Relaxed point defects in CdS2O6F2 (P-3)

Each is one defect in a periodic cell, named by the atoms that it adds and removes. Nearby atoms may have rearranged, and its site needn't be the most stable one. Unless it was free, the lattice is the bulk crystal's, which may come from another functional.

Al in place of one Cd atom (AlCd7F16O48S16, charge +1), loosely relaxed in r2SCAN+rVV10:
88
Lattice="-5.1292 -8.884 0 -10.2583 0 0 0 0 -13.7762" pbc="T T T"
O -5.599 -7.413 -12.689
O -1.035 -1.146 -12.69
O -8.746 -0.329 -12.69
O -10.932 -7.149 -12.516
O -8.855 -5.896 -12.515
O -3.681 -5.942 -12.464
O -10.981 -4.723 -12.518
O -8.427 -2.725 -12.459
O -3.269 -0.219 -12.462
O -5.934 -5.025 -12.434
O -2.939 -2.625 -12.436
O -6.511 -1.232 -12.431
S -5.075 -6.143 -12.184
S -10.256 -5.922 -12.167
S -7.908 -1.416 -12.181
S -2.397 -1.324 -12.184
F -5.136 -6.345 -10.654
F -8.052 -1.259 -10.652
F -2.193 -1.281 -10.654
F -10.258 -5.921 -10.616
F -5.127 -2.963 -10.173
F -12.797 -7.387 -10.128
F -7.717 -7.39 -10.128
F -10.254 -2.992 -10.127
S -12.81 -7.41 -8.555
S -7.693 -7.391 -8.556
S -10.268 -2.971 -8.555
S -5.128 -2.964 -8.599
O -4.364 -4.143 -8.27
O -6.531 -3.035 -8.271
O -4.49 -1.712 -8.27
O -12.068 -8.606 -8.236
O -6.943 -8.581 -8.235
O -14.215 -7.465 -8.235
O -9.091 -7.44 -8.206
O -12.154 -6.176 -8.202
O -7.03 -6.152 -8.235
O -9.527 -4.157 -8.203
O -11.674 -3.014 -8.236
O -9.614 -1.726 -8.233
Cd -12.822 -4.442 -6.887
Cd -7.692 -4.443 -6.887
Cd -10.257 -0.001 -6.888
Cd -5.127 0 -6.889
O -5.859 -4.729 -5.572
O -3.232 -2.708 -5.575
O -6.293 -1.447 -5.574
O -10.896 -7.173 -5.509
O -5.771 -7.16 -5.545
O -8.854 -5.851 -5.506
O -3.712 -5.871 -5.543
O -11.022 -4.743 -5.506
O -8.355 -2.732 -5.544
O -1.171 -1.421 -5.544
O -8.44 -0.304 -5.545
O -3.316 -0.279 -5.542
S -10.258 -5.923 -5.178
S -5.118 -5.915 -5.221
S -7.691 -1.493 -5.222
S -2.575 -1.474 -5.221
F -7.666 -1.495 -3.65
F -10.259 -5.926 -3.603
F -5.13 -5.896 -3.649
F -2.587 -1.497 -3.649
F -5.13 -2.962 -3.162
F -13.193 -7.607 -3.128
F -7.339 -7.621 -3.128
F -10.244 -2.544 -3.128
S -12.985 -7.56 -1.599
S -7.476 -7.469 -1.597
S -5.128 -2.963 -1.612
S -10.306 -2.744 -1.598
O -12.111 -8.665 -1.32
O -8.873 -7.651 -1.342
O -12.446 -6.258 -1.347
O -6.957 -6.161 -1.319
O -4.404 -4.163 -1.263
O -9.448 -3.862 -1.346
O -6.528 -2.987 -1.26
O -11.7 -2.948 -1.321
O -4.45 -1.737 -1.262
O -6.636 -8.558 -1.093
O -14.346 -7.739 -1.09
O -9.785 -1.474 -1.091
Cd -12.822 -4.443 -0.003
Cd -7.692 -4.443 -0.002
Al -10.256 -0.001 -0.003
Cd -5.127 -0.002 -0.002

Al in place of one Cd atom (AlCd7F16O48S16, charge -1), loosely relaxed in r2SCAN+rVV10:
88
Lattice="-5.1292 -8.884 0 -10.2583 0 0 0 0 -13.7762" pbc="T T T"
Cd -7.523 -4.621 -13.661
Al -10.281 -0.065 -13.684
O -3.735 -6.146 -12.595
O -8.534 -0.47 -12.593
O -11.033 -4.875 -12.467
O -3.239 -2.956 -12.48
O -6.285 -1.417 -12.487
O -3.175 -0.531 -12.527
O -10.817 -7.297 -12.37
O -8.231 -2.871 -12.386
O -1.102 -1.794 -12.372
O -8.833 -5.906 -12.33
O -5.703 -4.76 -12.311
S -7.679 -1.557 -12.162
S -10.244 -6.009 -12.061
S -2.513 -1.754 -12.129
S -4.891 -5.842 -11.767
O -5.582 -6.958 -11.227
F -2.631 -1.706 -10.554
F -7.708 -1.428 -10.589
F -10.32 -5.949 -10.491
F -4.207 -5.149 -10.506
F -12.85 -7.525 -10.105
F -10.225 -2.933 -10.141
F -5.254 -2.726 -10.078
F -8.023 -7.541 -10.043
S -12.894 -7.402 -8.552
S -10.284 -2.937 -8.587
S -7.806 -7.373 -8.518
S -5.232 -2.737 -8.524
O -7.101 -6.119 -8.378
O -12.284 -6.118 -8.304
O -11.693 -3.003 -8.297
O -7.05 -8.546 -8.152
O -14.3 -7.463 -8.234
O -9.54 -4.119 -8.227
O -4.505 -3.931 -8.184
O -6.63 -2.791 -8.163
O -9.652 -1.696 -8.211
O -4.573 -1.5 -8.19
O -12.127 -8.533 -8.095
O -9.148 -7.335 -7.985
Cd -7.684 -4.39 -6.972
Cd -2.653 -4.403 -6.995
Cd -5.196 -8.882 -6.872
Cd -10.31 -8.772 -6.703
O -11.091 -4.497 -5.658
O -3.353 -2.661 -5.74
O -5.86 -7.102 -5.634
O -10.995 -6.914 -5.626
O -3.783 -5.843 -5.635
O -8.945 -5.632 -5.582
O -5.915 -4.682 -5.608
O -8.362 -2.691 -5.562
O -1.267 -1.424 -5.572
O -8.551 -0.273 -5.471
O -6.361 -1.323 -5.445
S -5.181 -5.88 -5.277
S -10.348 -5.674 -5.276
O -3.399 -0.283 -5.321
S -2.658 -1.517 -5.201
S -7.77 -1.444 -5.152
F -5.164 -5.894 -3.726
F -10.404 -5.635 -3.724
F -2.613 -1.812 -3.68
F -7.8 -1.504 -3.595
F -12.19 -7.627 -3.345
F -7.998 -6.574 -3.333
F -5.222 -2.989 -3.261
F -10.119 -2.878 -3.076
O -7.071 -8.485 -2.279
S -7.732 -7.278 -1.937
O -14.036 -7.706 -1.841
S -12.616 -7.607 -1.819
S -5.114 -3.039 -1.692
O -4.344 -4.235 -1.455
S -10.195 -3.002 -1.507
O -9.079 -7.402 -1.391
O -12.059 -6.347 -1.361
O -4.436 -1.813 -1.364
O -11.927 -8.763 -1.286
O -11.607 -3.163 -1.272
O -6.491 -3.115 -1.273
O -6.941 -6.278 -1.249
O -9.389 -4.159 -1.217
O -9.647 -1.746 -1.044
Cd -12.852 -4.675 -0.078
Cd -4.948 -0.032 -0.03

Al in place of one Cd atom (AlCd7F16O48S16, atomic moments summing to 0.6 μB), loosely relaxed in r2SCAN+rVV10:
88
Lattice="-5.1292 -8.884 0 -10.2583 0 0 0 0 -13.7762" pbc="T T T"
Cd -7.671 -4.396 -13.752
Cd -5.172 -0.078 -13.742
O -8.731 -0.3 -12.777
O -5.6 -7.414 -12.654
O -0.964 -1.18 -12.708
O -8.871 -5.882 -12.566
O -10.934 -4.613 -12.564
O -11.007 -7.041 -12.403
O -3.69 -5.928 -12.44
O -5.95 -5.032 -12.351
O -8.484 -2.691 -12.419
O -2.895 -2.612 -12.432
O -3.15 -0.186 -12.331
S -10.264 -5.841 -12.168
S -2.317 -1.327 -12.15
S -5.077 -6.148 -12.147
S -8.018 -1.373 -12.07
O -6.61 -1.181 -12.017
F -5.107 -6.371 -10.607
F -10.18 -5.73 -10.601
F -2.029 -1.375 -10.613
F -8.519 -1.156 -10.6
F -5.07 -2.98 -10.158
F -12.752 -7.353 -10.109
F -7.719 -7.392 -10.127
F -10.27 -3.065 -10.061
S -7.696 -7.38 -8.564
S -5.113 -2.979 -8.593
S -12.788 -7.417 -8.547
S -10.301 -3.006 -8.503
O -6.525 -3.044 -8.296
O -12.051 -8.619 -8.238
O -6.939 -8.561 -8.227
O -14.197 -7.481 -8.241
O -9.092 -7.433 -8.203
O -7.042 -6.133 -8.25
O -4.365 -4.163 -8.241
O -11.711 -3.027 -8.198
O -9.638 -1.767 -8.183
O -4.476 -1.734 -8.239
O -12.138 -6.192 -8.15
O -9.581 -4.194 -8.113
Cd -15.383 -8.88 -6.896
Cd -10.245 -8.882 -6.89
Cd -2.571 -4.454 -6.852
Cd -7.696 -4.433 -6.894
O -5.794 -7.142 -5.588
O -5.85 -4.711 -5.623
O -3.231 -2.701 -5.563
O -6.285 -1.453 -5.594
O -1.165 -1.42 -5.562
O -8.425 -0.299 -5.576
O -3.305 -0.272 -5.554
O -10.877 -7.178 -5.5
O -3.723 -5.881 -5.538
O -8.854 -5.83 -5.49
O -11.038 -4.752 -5.465
O -8.35 -2.728 -5.543
S -10.254 -5.923 -5.153
S -5.135 -5.905 -5.244
S -7.681 -1.488 -5.234
S -2.567 -1.466 -5.223
F -5.185 -5.874 -3.684
F -7.657 -1.469 -3.671
F -2.566 -1.476 -3.66
F -10.249 -5.936 -3.587
F -13.361 -7.507 -3.204
F -5.256 -3.168 -3.178
F -10.241 -2.523 -3.197
F -7.167 -7.616 -3.143
S -13.072 -7.545 -1.664
S -10.277 -2.724 -1.655
S -7.462 -7.431 -1.616
S -5.072 -3.023 -1.622
O -12.243 -8.688 -1.475
O -8.868 -7.597 -1.485
O -4.28 -1.842 -1.456
O -12.485 -6.262 -1.396
O -9.364 -3.803 -1.427
O -11.657 -2.992 -1.371
O -6.924 -6.13 -1.309
O -4.423 -4.264 -1.238
O -9.805 -1.432 -1.165
O -14.428 -7.674 -1.106
O -6.437 -2.921 -1.135
O -6.679 -8.534 -1.04
Al -5.138 -8.866 -0.024
Cd -12.807 -4.447 -0.013

Al in place of one Cd atom (AlCd7F16O48S16, charge +1), loosely relaxed in HSE06:
88
Lattice="-5.1292 -8.884 0 -10.2583 0 0 0 0 -13.7762" pbc="T T T"
O -5.572 -7.412 -12.68
O -1.051 -1.124 -12.68
O -8.758 -0.352 -12.679
O -10.909 -7.148 -12.523
O -8.87 -5.877 -12.522
O -10.992 -4.745 -12.524
O -3.7 -5.922 -12.447
O -5.949 -5.055 -12.413
O -8.401 -2.719 -12.444
O -2.906 -2.626 -12.417
O -6.528 -1.203 -12.412
O -3.28 -0.245 -12.446
S -5.077 -6.149 -12.165
S -10.257 -5.922 -12.168
S -7.912 -1.412 -12.164
S -2.393 -1.324 -12.166
F -5.136 -6.359 -10.653
F -8.063 -1.253 -10.652
F -2.182 -1.275 -10.654
F -10.259 -5.923 -10.635
F -5.127 -2.962 -10.178
F -12.789 -7.382 -10.114
F -7.723 -7.387 -10.114
F -10.255 -2.998 -10.114
S -12.804 -7.408 -8.564
S -7.697 -7.389 -8.565
S -10.269 -2.976 -8.564
S -5.127 -2.963 -8.625
O -4.35 -4.119 -8.292
O -6.516 -3.058 -8.293
O -4.516 -1.713 -8.291
O -12.05 -8.581 -8.243
O -6.934 -8.555 -8.241
O -14.196 -7.485 -8.242
O -9.081 -7.457 -8.211
O -12.173 -6.175 -8.207
O -7.059 -6.15 -8.241
O -9.517 -4.139 -8.209
O -11.661 -3.041 -8.243
O -9.641 -1.731 -8.24
Cd -12.822 -4.443 -6.888
Cd -7.693 -4.443 -6.889
Cd -10.257 -0.001 -6.889
Cd -5.128 0 -6.889
O -5.87 -4.747 -5.567
O -3.213 -2.71 -5.57
O -6.303 -1.429 -5.569
O -10.87 -7.173 -5.488
O -5.745 -7.154 -5.538
O -8.869 -5.828 -5.485
O -3.725 -5.845 -5.535
O -11.035 -4.767 -5.485
O -8.326 -2.735 -5.538
O -1.189 -1.401 -5.538
O -8.45 -0.329 -5.538
O -3.334 -0.304 -5.535
S -10.258 -5.923 -5.153
S -5.117 -5.911 -5.213
S -7.687 -1.496 -5.214
S -2.581 -1.477 -5.214
F -5.13 -5.89 -3.663
F -7.66 -1.497 -3.665
F -2.595 -1.502 -3.664
F -10.259 -5.925 -3.6
F -13.202 -7.612 -3.127
F -7.325 -7.63 -3.127
F -5.129 -2.961 -3.143
F -10.245 -2.528 -3.128
S -12.989 -7.561 -1.615
S -7.472 -7.473 -1.614
S -5.127 -2.962 -1.61
S -10.306 -2.738 -1.616
O -8.854 -7.681 -1.362
O -12.479 -6.259 -1.366
O -9.433 -3.831 -1.366
O -12.102 -8.639 -1.335
O -6.981 -6.166 -1.333
O -4.393 -4.14 -1.256
O -11.683 -2.967 -1.336
O -6.514 -3.007 -1.253
O -4.474 -1.737 -1.256
O -6.624 -8.534 -1.102
O -14.331 -7.763 -1.099
O -9.812 -1.474 -1.1
Cd -12.821 -4.443 -0.002
Cd -7.692 -4.443 0
Al -10.256 -0.002 -0.002
Cd -5.128 -0.001 -0.001

Al in place of one Cd atom (AlCd7F16O48S16, atomic moments summing to 0.8 μB), loosely relaxed in HSE06:
88
Lattice="-5.1292 -8.884 0 -10.2583 0 0 0 0 -13.7762" pbc="T T T"
Cd -10.296 -8.858 -13.769
Cd -7.545 -4.466 -13.71
Cd -2.803 -4.567 -13.566
O -5.676 -7.315 -13.033
O -1.12 -1.092 -12.773
O -8.802 -0.324 -12.842
O -5.719 -4.956 -12.627
O -10.898 -7.114 -12.512
O -8.891 -5.799 -12.484
O -11.048 -4.718 -12.48
O -8.42 -2.675 -12.482
O -2.96 -2.587 -12.386
O -6.586 -1.123 -12.406
O -3.329 -0.209 -12.43
O -3.677 -6.122 -12.288
S -7.983 -1.345 -12.234
S -2.426 -1.285 -12.188
S -5.139 -6.262 -12.094
S -10.278 -5.876 -12.147
F -5.033 -7.48 -10.7
F -2.142 -1.217 -10.683
F -8.213 -1.132 -10.735
F -10.278 -5.904 -10.606
F -7.822 -7.382 -10.081
F -10.253 -3.001 -10.108
F -5.087 -2.923 -10.117
F -12.677 -7.339 -10.026
S -10.251 -2.965 -8.563
S -5.096 -2.947 -8.57
S -12.712 -7.386 -8.494
S -7.711 -7.362 -8.547
O -7.05 -6.123 -8.265
O -9.615 -1.723 -8.251
O -11.992 -8.587 -8.18
O -6.952 -8.534 -8.229
O -9.498 -4.128 -8.202
O -4.333 -4.115 -8.246
O -11.64 -3.024 -8.225
O -6.488 -3.032 -8.246
O -4.473 -1.709 -8.209
O -14.097 -7.419 -8.145
O -9.075 -7.409 -8.111
O -12.043 -6.179 -8.104
Cd -5.114 -8.85 -6.952
Cd -12.789 -4.448 -6.869
Cd -7.674 -4.442 -6.879
Cd -10.229 -8.875 -6.81
O -5.735 -7.126 -5.584
O -3.716 -5.814 -5.496
O -11.002 -4.758 -5.464
O -5.861 -4.722 -5.537
O -8.338 -2.726 -5.55
O -3.138 -2.717 -5.543
O -6.327 -1.403 -5.51
O -1.137 -1.372 -5.539
O -8.48 -0.323 -5.539
O -3.299 -0.317 -5.498
O -10.814 -7.162 -5.393
O -8.83 -5.799 -5.437
S -5.113 -5.896 -5.203
S -7.72 -1.485 -5.196
S -2.519 -1.477 -5.19
S -10.217 -5.896 -5.096
F -5.156 -5.926 -3.658
F -7.745 -1.499 -3.65
F -2.514 -1.505 -3.645
F -10.217 -5.852 -3.546
F -7.527 -7.606 -3.243
F -13.037 -7.519 -3.213
F -5.116 -2.804 -3.204
F -10.352 -2.745 -3.065
S -12.98 -7.567 -1.68
S -7.574 -7.454 -1.716
S -5.074 -2.907 -1.668
O -7.085 -6.144 -1.479
S -10.35 -2.846 -1.526
O -12.081 -8.638 -1.395
O -8.942 -7.664 -1.387
O -4.287 -4.075 -1.429
O -6.704 -8.531 -1.28
O -14.352 -7.854 -1.334
O -12.533 -6.275 -1.303
O -9.377 -3.845 -1.252
O -6.452 -3.006 -1.294
O -4.447 -1.686 -1.25
O -11.691 -3.156 -1.181
O -9.933 -1.512 -1.142
Al -5.21 -8.829 -0.119

Al in place of one Cd atom (AlCd7F16O48S16, charge -1), loosely relaxed in HSE06:
88
Lattice="-5.1292 -8.884 0 -10.2583 0 0 0 0 -13.7762" pbc="T T T"
Al -5.216 -8.853 -13.692
Cd -7.546 -4.604 -13.667
O -3.76 -6.171 -12.663
O -8.537 -0.488 -12.592
O -3.221 -2.941 -12.501
O -6.292 -1.373 -12.457
O -3.208 -0.534 -12.524
O -11.038 -4.918 -12.437
O -8.179 -2.862 -12.362
O -1.13 -1.741 -12.355
O -10.768 -7.311 -12.341
O -8.833 -5.884 -12.305
O -5.75 -4.876 -12.292
S -2.532 -1.738 -12.13
S -7.678 -1.539 -12.145
S -10.228 -6.023 -12.032
S -4.867 -5.89 -11.776
O -5.467 -7.012 -11.17
F -4.153 -5.137 -10.6
F -2.674 -1.709 -10.578
F -7.718 -1.407 -10.595
F -10.302 -5.965 -10.484
F -12.84 -7.528 -10.076
F -10.221 -2.932 -10.148
F -5.284 -2.707 -10.071
F -7.957 -7.512 -10.041
S -10.284 -2.94 -8.616
S -12.894 -7.389 -8.547
S -7.786 -7.366 -8.527
S -5.257 -2.733 -8.538
O -12.319 -6.099 -8.307
O -7.115 -6.111 -8.347
O -9.524 -4.098 -8.255
O -11.681 -3.03 -8.326
O -7.02 -8.515 -8.154
O -14.286 -7.477 -8.227
O -4.517 -3.914 -8.214
O -6.64 -2.81 -8.169
O -9.683 -1.697 -8.235
O -4.615 -1.505 -8.187
O -12.11 -8.487 -8.074
O -9.128 -7.372 -8.024
Cd -7.694 -4.39 -6.959
Cd -2.681 -4.378 -7.006
Cd -0.059 -0.003 -6.878
Cd -10.302 -8.761 -6.696
O -11.119 -4.519 -5.671
O -3.332 -2.64 -5.726
O -5.82 -7.119 -5.607
O -10.986 -6.914 -5.617
O -3.794 -5.811 -5.618
O -8.975 -5.608 -5.567
O -5.936 -4.721 -5.58
O -8.333 -2.694 -5.557
O -1.291 -1.373 -5.553
O -8.574 -0.304 -5.47
O -6.38 -1.291 -5.435
S -5.177 -5.891 -5.251
S -10.369 -5.67 -5.269
O -3.426 -0.285 -5.294
S -2.665 -1.496 -5.179
S -7.774 -1.445 -5.143
F -5.153 -5.903 -3.719
F -10.436 -5.623 -3.738
F -2.615 -1.788 -3.679
F -7.814 -1.506 -3.608
F -12.239 -7.629 -3.369
F -7.989 -6.574 -3.261
F -5.204 -2.998 -3.246
F -10.146 -2.897 -3.09
O -6.986 -8.456 -2.272
O -14.047 -7.736 -1.864
S -12.639 -7.611 -1.859
S -7.686 -7.289 -1.906
S -5.083 -3.05 -1.7
O -4.299 -4.224 -1.475
S -10.214 -2.998 -1.538
O -9.006 -7.472 -1.355
O -12.105 -6.35 -1.414
O -4.43 -1.822 -1.375
O -11.925 -8.742 -1.334
O -11.61 -3.214 -1.302
O -6.442 -3.146 -1.267
O -6.926 -6.289 -1.2
O -9.38 -4.123 -1.236
O -9.716 -1.737 -1.093
Cd -12.829 -4.689 -0.069
Cd -4.983 -0.057 -0.034
